Relaxed structures from a DFT study of a 3-layer stack of GaSe in AbbA BccB AbbA stacking; sites lettered from the bottom, anions in capitals

They can include metastable forms, forms that only their symmetry keeps from distorting, and reference structures, such as a clean host or a free molecule. Many lattices were held, and may come from another functional.

A free-standing sheet (6 Ga and 6 Se atoms), relaxed in r2SCAN+rVV10:
12
Lattice="3.2484 -1.8754 0 3.2484 1.8754 0 0 0 35" pbc="T T F"
Se 0 0 7.057
Ga 2.166 0 8.22
Ga 2.166 0 10.652
Se 0 0 11.815
Se 2.166 0 15.122
Ga 4.331 0 16.284
Ga 4.331 0 18.716
Se 2.166 0 19.878
Se 0 0 23.185
Ga 2.166 0 24.348
Ga 2.166 0 26.78
Se 0 0 27.943

A free-standing sheet (6 Ga and 6 Se atoms), relaxed in rev-vdW-DF2:
12
Lattice="3.2759 -1.8914 0 3.2759 1.8914 0 0 0 35" pbc="T T F"
Se 0 0 7.052
Ga 2.184 0 8.235
Ga 2.184 0 10.687
Se 0 0 11.872
Se 2.184 0 15.09
Ga 4.368 0 16.274
Ga 4.368 0 18.726
Se 2.184 0 19.91
Se 0 0 23.128
Ga 2.184 0 24.313
Ga 2.184 0 26.765
Se 0 0 27.948

A free-standing sheet (6 Ga and 6 Se atoms), relaxed in optB86b-vdW:
12
Lattice="3.2677 -1.8866 0 3.2677 1.8866 0 0 0 35" pbc="T T F"
Se 0 0 7.053
Ga 2.178 0 8.238
Ga 2.178 0 10.685
Se 0 0 11.872
Se 2.178 0 15.09
Ga 4.357 0 16.276
Ga 4.357 0 18.724
Se 2.178 0 19.91
Se 0 0 23.128
Ga 2.178 0 24.315
Ga 2.178 0 26.762
Se 0 0 27.947

A free-standing sheet (6 Ga and 6 Se atoms), relaxed in LDA:
12
Lattice="3.2099 -1.8532 0 3.2099 1.8532 0 0 0 35" pbc="T T F"
Se 0 0 7.291
Ga 2.14 0 8.458
Ga 2.14 0 10.863
Se 0 0 12.033
Se 2.14 0 15.128
Ga 4.28 0 16.297
Ga 4.28 0 18.703
Se 2.14 0 19.872
Se 0 0 22.967
Ga 2.14 0 24.137
Ga 2.14 0 26.542
Se 0 0 27.709
